Relaxed structures from a DFT study of interstitial H near the interface of monoclinic HfO2(001) on amorphous SiO2

They can include metastable forms and reference structures, such as a clean host or a free molecule. Learned potentials proposed many of the starting structures, and made any amorphous part.

A periodic cell (HHf50O178Si39, charge -1), relaxed in r2SCAN:
268
Lattice="11.4649 0 0 0.1224 11.5557 0 0 0 26.6217" pbc="T T T"
O 10.506 1.856 0.12
O 0.609 4.085 0.061
O 2.837 8.647 0.098
O 7.933 8.942 0.131
O 3.434 11.318 0.06
O 1.119 6.768 0.222
O 6.125 4.179 0.318
H 7.545 6.462 0.423
O 2.793 2.293 0.514
O 9.698 5.263 0.456
O 0.549 9.342 0.514
O 7.433 0.26 0.64
Hf 5.67 11.342 0.702
O 5.244 7.062 0.936
Hf 3.365 6.747 1.034
Hf 9.945 9.034 0.97
Hf 0.795 2.248 1.227
Hf 7.728 4.628 1.231
Hf 9.094 0.839 1.405
Hf 4.742 3.188 1.392
Hf 2.399 10.111 1.542
Hf 0.088 5.585 1.582
Hf 6.856 7.819 1.613
O 1.191 0.325 1.771
O 8.305 2.735 1.805
O 3.562 4.84 1.767
O 5.878 9.671 1.854
O 10.591 7.353 2.003
O 5.482 1.449 2.382
O 10.111 10.71 2.397
O 0.895 3.786 2.556
O 3.255 8.382 2.588
O 10.82 1.76 2.748
O 7.77 6.104 2.678
O 8.598 8.665 2.732
O 3.891 10.975 2.727
O 6.252 4.04 2.833
O 1.709 6.293 2.78
O 8.148 0.587 3.297
O 3.53 2.833 3.257
O 10.343 5.135 3.259
O 1.234 9.749 3.27
O 5.932 7.57 3.532
Hf 0.205 0.009 3.644
Hf 7.148 2.328 3.657
Hf 2.624 4.604 3.688
Hf 9.48 6.988 3.735
Hf 4.886 9.32 3.686
Hf 3.993 1.035 4.019
Hf 1.781 7.949 4.127
Hf 8.668 10.309 4.071
Hf 10.857 3.357 4.156
Hf 6.325 5.681 4.224
O 1.941 0.775 4.407
O 6.664 10.061 4.44
O 8.855 3.062 4.518
O 4.309 5.401 4.482
O 11.238 7.57 4.566
O 5.875 1.325 5.04
O 10.55 10.55 5.044
O 1.311 3.627 5.108
O 8.244 5.937 5.214
O 3.658 8.236 5.158
O 11.149 1.467 5.339
O 4.38 10.711 5.321
O 6.606 3.786 5.402
O 2.044 6.081 5.409
O 8.95 8.398 5.384
O 3.602 2.026 5.917
O 1.372 8.985 5.92
O 8.286 11.295 5.932
O 10.506 4.374 5.985
O 5.953 6.581 6.103
Hf 1.599 1.733 6.271
Hf 10.858 8.624 6.331
Hf 6.285 10.967 6.273
Hf 8.486 4.062 6.36
Hf 3.919 6.36 6.368
Hf 9.907 0.414 6.699
Hf 5.322 2.742 6.708
Hf 3.126 9.654 6.721
Hf 0.779 5.062 6.781
Hf 7.712 7.344 6.806
O 2.145 11.442 7.038
O 8.977 2.233 7.138
O 4.352 4.522 7.13
O 6.709 9.122 7.091
O 11.315 6.856 7.236
O 10.886 10.278 7.645
O 6.221 1.048 7.661
O 1.658 3.353 7.715
O 8.588 5.646 7.823
O 4.01 7.96 7.77
O 0.109 1.291 7.949
O 4.783 10.528 7.923
O 7.021 3.628 8.005
O 2.449 5.925 8.039
O 9.356 8.196 8.035
O 8.838 0.085 8.527
O 4.288 2.43 8.549
O 2.013 9.298 8.501
O 11.166 4.711 8.642
O 6.68 7.042 8.712
Hf 7.919 1.873 8.899
Hf 5.672 8.811 8.93
Hf 1.098 11.111 8.863
Hf 3.326 4.206 8.962
Hf 10.239 6.516 9.068
Hf 4.716 0.596 9.276
Hf 9.39 9.833 9.347
Hf 0.17 2.89 9.364
Hf 7.111 5.206 9.445
Hf 2.503 7.561 9.44
O 2.717 0.246 9.667
O 7.398 9.549 9.712
O 9.644 2.441 9.875
O 5.098 4.893 9.856
O 0.539 7.111 9.919
O 11.269 10.124 10.204
O 6.6 0.835 10.255
O 2.032 3.167 10.303
O 8.971 5.399 10.448
O 4.432 7.731 10.394
O 0.468 0.988 10.541
O 7.342 3.292 10.543
O 5.142 10.229 10.507
O 2.829 5.596 10.633
O 9.695 7.929 10.719
O 4.327 1.61 11.075
O 2.118 8.854 11.103
O 8.974 10.954 11.138
O 11.263 3.859 11.269
Hf 2.322 1.2 11.518
O 6.711 6.105 11.525
Hf 9.226 3.622 11.599
Hf 4.708 5.92 11.621
Hf 7.067 10.452 11.592
Hf 0.125 8.264 11.695
Hf 6.139 2.189 11.791
Hf 10.756 11.536 11.822
Hf 3.86 9.465 11.894
Hf 1.566 4.582 12.021
Hf 8.424 7.013 12.341
O 7.534 8.744 12.348
O 3.04 11.145 12.365
O 5.009 3.841 12.491
O 1.469 6.894 12.568
O 11.01 9.841 12.713
O 9.643 1.648 12.807
O 2.539 2.878 12.841
O 7.213 0.66 12.883
O 4.014 7.722 13.01
O 0.699 0.66 13.139
O 7.609 3.067 13.057
O 9.374 4.914 13.115
O 10.489 7.067 13.144
O 5.472 10.488 13.086
O 3.294 5.397 13.268
Si 3.997 3.078 13.536
O 4.775 1.574 13.613
Si 2.721 6.888 13.585
Si 8.25 1.698 13.65
O 0.505 4.789 13.658
Si 10.614 5.592 13.925
Si 5.032 0.024 14.238
O 8.062 6.915 14.325
O 1.604 9.822 14.257
Si 0.834 11.288 14.451
O 3.867 3.496 15.048
O 2.301 7.401 15.07
O 3.936 10.989 15.084
O 10.792 11.032 15.054
O 8.196 1.67 15.277
O 6.133 0.234 15.393
O 10.452 5.446 15.531
Si 1.595 8.791 15.522
O 8.94 9.114 15.508
O 1.535 0.418 15.694
Si 8.192 7.668 15.722
O 11.502 8.625 15.9
Si 10.334 9.765 15.971
Si 6.88 1.38 16.233
Si 2.898 11.111 16.299
O 5.985 2.737 16.427
O 6.726 7.884 16.35
Si 4.59 3.583 16.474
O 4.752 5.167 16.739
O 2.402 9.6 16.69
O 8.965 6.892 16.952
Si 10.224 5.89 17.06
O 3.518 2.978 17.511
O 10.212 10.293 17.478
O 3.425 0.319 17.555
O 11.523 6.669 17.631
O 4.53 7.725 17.59
O 7.195 0.777 17.701
Si 6.048 8.314 17.736
Si 4.135 6.169 17.862
O 6.3 9.898 17.86
O 2.546 6.026 18.001
O 10.016 4.668 18.148
Si 3.076 1.688 18.361
O 1.497 1.691 18.672
Si 7.021 11.072 18.71
Si 1.173 6.393 18.757
Si 10.059 10.561 19.049
O 6.605 7.653 19.122
O 4.846 5.683 19.226
O 10.737 0.355 19.418
O 8.461 10.667 19.358
Si 10.7 4.37 19.621
O 3.974 1.734 19.683
O 0.652 5.162 19.668
O 1.372 7.704 19.662
Si 0.374 1.458 19.822
O 11 2.824 19.941
O 10.762 9.362 19.888
O 5.94 11.38 19.869
Si 6.07 6.397 19.996
O 7.287 5.362 20.183
O 1.82 10.14 20.446
Si 0.74 8.92 20.497
Si 4.822 0.799 20.684
O 9.749 4.877 20.824
O 1.171 1.013 21.183
Si 8.272 5.036 21.43
O 5.444 6.803 21.441
O 5.847 1.737 21.488
O 3.674 0.011 21.554
Si 2.191 11.255 21.583
O 5.199 4.194 22.011
O 0.544 8.499 22.049
O 7.738 3.639 22.115
Si 6.251 3.014 22.376
O 8.221 6.316 22.439
Si 5.044 5.713 22.577
O 1.706 10.628 23.016
O 3.572 5.87 23.163
Si 0.727 9.356 23.412
O 6.065 5.867 23.815
O 6.105 2.443 23.891
Si 7.476 6.629 23.869
O 10.754 9.845 23.93
O 10.126 0.733 24.329
O 1.812 4.498 24.337
O 7.2 8.161 24.278
O 11.181 3.034 24.442
O 8.267 10.456 24.485
O 3.554 1.46 24.582
Si 3.262 5.143 24.594
O 1.308 8.429 24.596
O 10.942 5.614 24.777
Si 9.795 10.799 24.803
Si 4.861 2.421 24.914
O 4.26 3.908 24.925
O 8.379 5.881 24.961
Si 0.417 4.355 25.072
Si 11.084 1.645 25.214
Si 7.286 9.438 25.301
O 1.133 1.107 25.642
Si 9.759 6.209 25.715
O 5.926 10.202 25.681
O 3.376 6.166 25.775
Si 2.77 1.107 25.964
O 10.095 7.744 25.996
Si 1.335 8.247 26.199
O 5.239 1.815 26.381
O 9.968 10.793 26.414

A periodic cell (HHf50O178Si39, charge -1), relaxed in r2SCAN:
268
Lattice="11.4649 0 0 0.1224 11.5557 0 0 0 26.6217" pbc="T T T"
O 2.906 8.579 0.033
O 10.487 1.863 0.071
O 7.978 8.855 0.103
O 3.444 11.23 0.098
O 1.219 6.692 0.177
O 6.267 4.121 0.315
O 0.61 9.262 0.503
O 7.506 0.198 0.625
O 2.755 2.174 0.635
O 9.639 5.272 0.551
O 5.514 7.026 0.622
Hf 5.708 11.447 0.634
Hf 3.616 6.703 0.763
Hf 10.008 8.989 0.962
Hf 0.775 2.184 1.214
Hf 4.75 3.159 1.306
Hf 7.816 4.453 1.305
Hf 9.157 0.757 1.402
Hf 2.421 10.035 1.54
Hf 0.151 5.555 1.553
Hf 6.82 7.989 1.65
O 1.163 0.247 1.781
O 8.34 2.632 1.846
O 3.643 4.916 1.752
O 5.842 9.707 1.881
O 10.647 7.33 1.993
O 5.504 1.406 2.379
O 10.142 10.646 2.399
O 0.909 3.744 2.509
O 7.75 6.166 2.474
O 3.28 8.304 2.539
O 10.826 1.71 2.746
O 8.62 8.642 2.712
O 6.333 3.999 2.849
O 3.829 10.933 2.799
O 1.623 6.222 2.854
O 3.566 2.834 3.212
O 10.312 5.078 3.209
O 8.161 0.519 3.293
O 1.248 9.691 3.277
O 5.861 7.538 3.449
Hf 7.148 2.252 3.684
Hf 2.648 4.594 3.662
Hf 9.501 6.94 3.694
Hf 4.833 9.322 3.72
Hf 0.353 11.515 3.65
Hf 3.986 1.038 4.005
Hf 10.867 3.331 4.14
Hf 1.783 7.89 4.11
Hf 8.673 10.268 4.091
Hf 6.324 5.669 4.16
O 1.944 0.772 4.405
O 8.865 3.006 4.519
O 4.33 5.357 4.492
O 6.659 9.986 4.461
O 11.228 7.528 4.568
O 5.871 1.281 5.046
O 1.315 3.614 5.083
O 8.227 5.9 5.117
O 10.552 10.517 5.051
O 3.653 8.219 5.151
O 11.156 1.442 5.345
O 6.608 3.753 5.405
O 2.075 6.056 5.431
O 8.952 8.357 5.376
O 4.38 10.694 5.35
O 3.603 2.032 5.898
O 1.371 8.945 5.92
O 8.285 11.274 5.931
O 10.509 4.366 5.955
O 5.966 6.586 6.046
Hf 1.601 1.719 6.272
Hf 8.488 4.031 6.341
Hf 10.861 8.597 6.333
Hf 6.282 10.936 6.287
Hf 3.937 6.335 6.374
Hf 9.911 0.392 6.703
Hf 5.323 2.725 6.713
Hf 3.114 9.629 6.729
Hf 0.784 5.042 6.773
Hf 7.71 7.323 6.783
O 2.144 11.426 7.04
O 8.982 2.215 7.141
O 6.727 9.103 7.111
O 4.382 4.516 7.154
O 11.325 6.834 7.241
O 10.89 10.257 7.649
O 6.22 1.028 7.666
O 1.662 3.338 7.709
O 8.584 5.635 7.774
O 4.013 7.94 7.767
O 4.789 10.503 7.938
O 0.11 1.274 7.957
O 7.029 3.607 8.008
O 9.361 8.175 8.043
O 2.455 5.901 8.056
O 8.836 0.062 8.529
O 4.282 2.41 8.547
O 2.015 9.281 8.511
O 11.16 4.687 8.628
O 6.67 7.013 8.691
Hf 7.923 1.855 8.906
Hf 5.678 8.791 8.941
Hf 1.098 11.096 8.875
Hf 3.331 4.193 8.978
Hf 10.243 6.496 9.068
Hf 4.717 0.579 9.285
Hf 0.171 2.876 9.37
Hf 7.111 5.186 9.433
Hf 9.393 9.815 9.357
Hf 2.503 7.54 9.452
O 2.717 0.234 9.675
O 7.404 9.518 9.736
O 9.647 2.423 9.882
O 5.102 4.874 9.874
O 0.537 7.088 9.931
O 11.27 10.107 10.213
O 6.602 0.821 10.264
O 2.03 3.157 10.31
O 8.971 5.363 10.408
O 4.435 7.716 10.398
O 7.341 3.277 10.546
O 5.147 10.215 10.52
O 0.47 0.973 10.553
O 2.834 5.583 10.654
O 9.696 7.9 10.746
O 4.33 1.605 11.081
O 2.119 8.831 11.116
O 8.982 10.94 11.15
O 11.264 3.857 11.273
Hf 2.325 1.198 11.53
O 6.722 6.104 11.537
Hf 9.224 3.617 11.595
Hf 4.716 5.909 11.637
Hf 7.071 10.447 11.607
Hf 0.122 8.241 11.717
Hf 6.141 2.182 11.801
Hf 10.766 11.521 11.842
Hf 3.86 9.458 11.903
Hf 1.561 4.579 12.047
Hf 8.418 7.017 12.386
O 7.534 8.748 12.384
O 3.041 11.137 12.367
O 5.018 3.842 12.505
O 1.469 6.877 12.591
O 11.029 9.826 12.729
O 9.653 1.64 12.812
O 7.221 0.657 12.893
O 2.549 2.88 12.856
O 4.017 7.715 13.019
O 7.62 3.062 13.058
O 9.36 4.928 13.103
O 5.473 10.496 13.1
O 0.72 0.667 13.151
O 10.488 7.066 13.197
O 3.296 5.394 13.291
O 4.788 1.583 13.628
Si 4.006 3.087 13.557
Si 2.725 6.887 13.607
Si 8.262 1.696 13.658
O 0.485 4.778 13.68
Si 10.591 5.576 13.958
Si 5.054 0.034 14.257
O 1.627 9.843 14.288
O 8.065 6.931 14.374
Si 0.873 11.316 14.479
O 3.882 3.511 15.069
O 2.311 7.419 15.087
O 3.96 11.017 15.116
O 10.829 11.069 15.072
O 8.216 1.679 15.285
O 6.161 0.242 15.406
O 8.996 9.152 15.468
O 10.388 5.378 15.559
Si 1.625 8.817 15.557
O 1.571 0.443 15.724
Si 8.244 7.723 15.748
O 11.539 8.674 15.971
Si 10.364 9.809 15.991
Si 6.899 1.396 16.246
Si 2.934 11.139 16.34
O 6.007 2.755 16.421
O 6.801 8.01 16.401
Si 4.612 3.599 16.494
O 2.451 9.619 16.716
O 4.783 5.18 16.774
O 9.062 6.976 16.969
Si 10.257 5.892 17.088
O 3.553 2.991 17.539
O 0.197 6.559 17.545
O 10.177 10.341 17.489
O 3.45 0.344 17.604
O 7.203 0.817 17.724
O 4.609 7.734 17.657
Si 6.105 8.381 17.794
Si 4.241 6.173 17.945
O 6.247 9.975 17.983
O 2.662 6.005 18.166
O 9.986 4.767 18.268
Si 3.103 1.718 18.41
O 1.521 1.724 18.706
Si 1.224 6.389 18.777
Si 7.017 11.156 18.784
O 6.748 7.709 19.131
Si 10.052 10.615 19.064
O 5.051 5.696 19.254
O 10.746 0.404 19.413
O 8.464 10.73 19.4
O 1.345 7.766 19.594
O 3.981 1.793 19.745
Si 10.697 4.427 19.726
O 0.642 5.233 19.748
Si 0.383 1.498 19.844
O 10.747 9.41 19.899
O 11.02 2.869 19.959
Si 6.222 6.481 20.045
O 6.009 11.55 19.979
O 7.451 5.5 20.343
O 1.808 10.169 20.448
Si 0.73 8.949 20.479
Si 4.807 0.886 20.794
O 9.802 4.846 21.01
O 1.156 1.032 21.212
O 5.547 6.976 21.438
O 3.654 0.021 21.577
Si 8.319 5.016 21.622
Si 2.176 11.27 21.599
O 5.695 1.822 21.74
O 5.267 4.391 21.919
O 0.55 8.488 22.024
O 7.7 3.622 22.218
Si 6.15 3.159 22.527
Si 5.002 5.88 22.509
O 8.269 6.187 22.764
O 3.473 6.146 22.918
O 1.69 10.617 23.024
Si 0.737 9.323 23.398
O 5.898 5.977 23.86
O 10.761 9.787 23.939
Si 7.342 6.64 24.035
O 5.975 2.795 24.098
O 3.735 3.842 24.06
O 1.448 5.104 24.182
Si 3.044 5.27 24.238
O 7.163 8.224 24.234
O 10.182 0.699 24.312
O 11.431 2.931 24.363
O 8.296 10.47 24.516
O 1.329 8.383 24.571
O 3.477 1.509 24.696
O 10.469 5.324 24.735
Si 9.835 10.777 24.802
Si 4.598 2.728 25.006
Si 0.291 4.389 24.999
Si 11.15 1.601 25.197
Si 7.301 9.445 25.296
O 8.037 6.073 25.394
O 3.493 6.002 25.586
O 1.121 0.986 25.741
O 5.951 10.19 25.706
Si 9.607 6.168 25.791
Si 2.767 1.031 26.043
O 10.161 7.651 26
H 4.188 3.694 26.136
Si 1.389 8.179 26.169
O 5.223 1.727 26.374
O 10.034 10.752 26.416
O 0.581 4.093 26.599

A periodic cell (HHf50O178Si39, charge -1), relaxed in r2SCAN:
268
Lattice="11.4649 0 0 0.1224 11.5557 0 0 0 26.6217" pbc="T T T"
O 10.473 1.769 0.145
O 0.46 4.057 0.104
O 2.738 8.603 0.069
O 3.414 11.338 0.081
O 6.233 4.219 0.337
O 1.257 6.667 0.302
O 2.775 2.316 0.522
O 9.571 5.368 0.517
O 8.639 7.668 0.467
O 7.424 0.269 0.59
O 0.605 9.39 0.619
Hf 5.654 11.419 0.647
O 5.462 7.05 0.713
Hf 3.52 6.819 0.872
Hf 10.09 8.99 1.115
Hf 0.78 2.221 1.237
Hf 7.838 4.488 1.307
Hf 9.088 0.758 1.411
Hf 4.767 3.241 1.394
Hf 2.418 10.059 1.5
Hf 0.135 5.549 1.617
Hf 6.928 7.9 1.589
O 1.211 0.311 1.791
O 8.328 2.657 1.849
O 3.622 4.926 1.755
O 5.98 9.698 1.755
O 10.757 7.348 2.13
O 5.491 1.455 2.348
O 10.147 10.707 2.426
O 3.315 8.348 2.544
O 0.929 3.754 2.573
O 7.769 6.107 2.582
O 3.955 10.949 2.715
O 10.826 1.737 2.769
O 8.644 8.677 2.826
O 6.293 3.999 2.86
O 1.666 6.238 2.892
O 3.571 2.849 3.229
O 10.3 5.073 3.245
O 8.12 0.53 3.287
O 1.283 9.728 3.293
O 5.936 7.559 3.437
Hf 7.155 2.283 3.7
Hf 2.651 4.612 3.7
Hf 4.889 9.316 3.677
Hf 0.37 11.548 3.655
Hf 9.512 6.958 3.754
Hf 4.005 1.033 3.994
Hf 1.791 7.921 4.125
Hf 8.686 10.299 4.126
Hf 10.88 3.335 4.17
Hf 6.343 5.688 4.187
O 1.974 0.779 4.407
O 8.87 3.009 4.54
O 4.344 5.386 4.495
O 6.672 10.016 4.458
O 11.252 7.517 4.636
O 5.878 1.296 5.036
O 1.33 3.629 5.119
O 3.682 8.238 5.132
O 10.572 10.543 5.069
O 8.247 5.916 5.179
O 4.388 10.704 5.32
O 11.182 1.455 5.357
O 6.622 3.768 5.414
O 8.976 8.375 5.428
O 2.091 6.07 5.457
O 3.622 2.039 5.901
O 1.392 8.959 5.933
O 10.518 4.376 5.984
O 8.291 11.3 5.955
O 5.977 6.609 6.058
Hf 1.626 1.73 6.283
Hf 6.284 10.949 6.286
Hf 8.5 4.045 6.366
Hf 3.951 6.351 6.381
Hf 10.88 8.602 6.368
Hf 9.929 0.406 6.719
Hf 5.332 2.738 6.718
Hf 3.135 9.644 6.718
Hf 0.797 5.054 6.795
Hf 7.725 7.335 6.811
O 2.16 11.434 7.043
O 6.733 9.117 7.113
O 9.002 2.228 7.159
O 4.391 4.528 7.157
O 11.346 6.847 7.28
O 6.229 1.04 7.664
O 1.674 3.346 7.723
O 10.901 10.27 7.666
O 8.596 5.641 7.814
O 4.023 7.956 7.764
O 4.795 10.518 7.928
O 0.125 1.28 7.964
O 7.037 3.616 8.018
O 2.47 5.91 8.07
O 9.373 8.181 8.063
O 8.849 0.074 8.54
O 4.29 2.419 8.547
O 2.027 9.288 8.511
O 11.171 4.694 8.649
O 6.675 7.023 8.706
Hf 7.932 1.862 8.914
Hf 5.681 8.802 8.94
Hf 1.111 11.099 8.877
Hf 3.339 4.2 8.984
Hf 10.252 6.503 9.089
Hf 4.725 0.589 9.283
Hf 0.178 2.879 9.378
Hf 9.399 9.823 9.366
Hf 7.117 5.195 9.453
Hf 2.509 7.552 9.454
O 2.728 0.239 9.675
O 7.407 9.532 9.731
O 9.654 2.423 9.896
O 5.109 4.875 9.88
O 0.55 7.091 9.948
O 11.279 10.115 10.22
O 6.606 0.827 10.264
O 2.037 3.162 10.311
O 8.976 5.383 10.447
O 4.438 7.723 10.399
O 5.149 10.222 10.517
O 0.478 0.977 10.553
O 7.351 3.282 10.556
O 2.844 5.586 10.66
O 9.705 7.918 10.74
O 4.334 1.613 11.077
O 2.125 8.844 11.117
O 8.98 10.947 11.152
O 11.269 3.852 11.281
Hf 2.33 1.195 11.527
O 6.72 6.102 11.532
Hf 9.231 3.612 11.613
Hf 4.716 5.91 11.644
Hf 7.072 10.447 11.607
Hf 0.132 8.256 11.718
Hf 6.144 2.184 11.803
Hf 10.763 11.531 11.836
Hf 3.868 9.456 11.904
Hf 1.568 4.579 12.039
Hf 8.427 7.01 12.358
O 7.538 8.741 12.366
O 3.047 11.137 12.37
O 5.015 3.837 12.514
O 1.476 6.887 12.591
O 11.015 9.837 12.728
O 9.647 1.642 12.825
O 2.542 2.873 12.845
O 7.217 0.656 12.895
O 4.023 7.71 13.018
O 0.706 0.658 13.15
O 7.615 3.063 13.07
O 9.376 4.917 13.118
O 5.474 10.482 13.101
O 10.492 7.067 13.168
O 3.299 5.389 13.296
Si 3.997 3.069 13.549
O 4.779 1.567 13.613
Si 2.729 6.883 13.606
Si 8.252 1.694 13.668
O 0.502 4.783 13.674
Si 10.612 5.589 13.941
Si 5.033 0.021 14.249
O 8.052 6.909 14.335
O 1.608 9.828 14.272
Si 0.836 11.292 14.467
O 3.839 3.453 15.066
O 2.312 7.41 15.086
O 3.932 10.999 15.097
O 10.793 11.035 15.065
O 8.192 1.671 15.295
O 6.131 0.237 15.404
O 10.439 5.441 15.543
Si 1.602 8.8 15.54
O 8.948 9.107 15.503
O 1.532 0.426 15.709
Si 8.183 7.673 15.727
O 11.51 8.634 15.919
Si 10.334 9.766 15.981
Si 6.871 1.386 16.249
O 6.717 7.91 16.346
Si 2.898 11.125 16.316
O 5.979 2.747 16.431
Si 4.577 3.585 16.482
O 4.718 5.179 16.702
O 2.406 9.612 16.706
O 8.943 6.89 16.958
Si 10.204 5.89 17.071
O 3.525 2.997 17.547
O 10.19 10.294 17.486
O 3.424 0.34 17.568
O 11.498 6.677 17.641
O 4.516 7.729 17.579
O 7.17 0.784 17.72
Si 6.034 8.317 17.738
Si 4.111 6.173 17.841
O 6.281 9.9 17.884
O 2.522 6.04 17.993
O 9.997 4.67 18.158
Si 3.07 1.703 18.384
O 1.488 1.709 18.68
Si 7.001 11.078 18.731
Si 1.154 6.404 18.762
O 6.588 7.633 19.112
Si 10.044 10.571 19.057
O 4.828 5.661 19.191
O 10.725 0.368 19.412
O 8.447 10.679 19.37
Si 10.68 4.382 19.633
O 3.958 1.738 19.713
O 0.633 5.174 19.676
O 1.357 7.718 19.66
Si 0.36 1.472 19.827
O 10.748 9.374 19.897
O 5.921 11.385 19.892
O 10.983 2.836 19.951
Si 6.041 6.375 19.976
O 7.252 5.333 20.169
Si 0.725 8.928 20.507
O 1.803 10.15 20.458
Si 4.802 0.799 20.715
O 9.723 4.893 20.83
O 1.153 1.028 21.188
Si 8.24 5.051 21.426
O 5.391 6.79 21.407
O 5.832 1.731 21.524
O 3.647 0.017 21.582
Si 2.159 11.264 21.601
O 5.195 4.199 22.008
O 7.728 3.653 22.13
O 0.531 8.497 22.054
Si 6.242 3.026 22.386
O 8.163 6.359 22.39
Si 5.001 5.716 22.564
O 1.637 10.651 23.024
O 3.493 5.803 23.079
Si 0.696 9.345 23.429
Si 7.362 6.862 23.734
O 6.028 5.944 23.794
O 6.871 8.422 23.785
O 6.071 2.492 23.913
O 10.689 9.787 23.93
O 8.195 10.577 24.273
O 10.137 0.677 24.378
O 1.623 4.687 24.427
O 11.089 3.062 24.486
Si 3.151 5.163 24.541
O 3.532 1.436 24.591
O 1.337 8.46 24.602
Si 9.711 10.75 24.777
Si 4.802 2.446 24.898
O 4.115 3.896 24.886
O 10.657 5.651 24.934
Si 6.986 9.655 24.879
O 8.308 6.511 24.965
Si 0.206 4.448 25.134
Si 11.054 1.651 25.227
O 5.769 10.56 25.415
O 1.113 1.144 25.659
O 3.478 6.219 25.654
Si 9.616 6.574 25.935
Si 2.746 1.123 25.978
O 10.726 7.846 26.04
H 7.43 8.998 26.101
Si 1.101 8.156 26.201
O 5.213 1.896 26.383
O 9.767 10.614 26.401
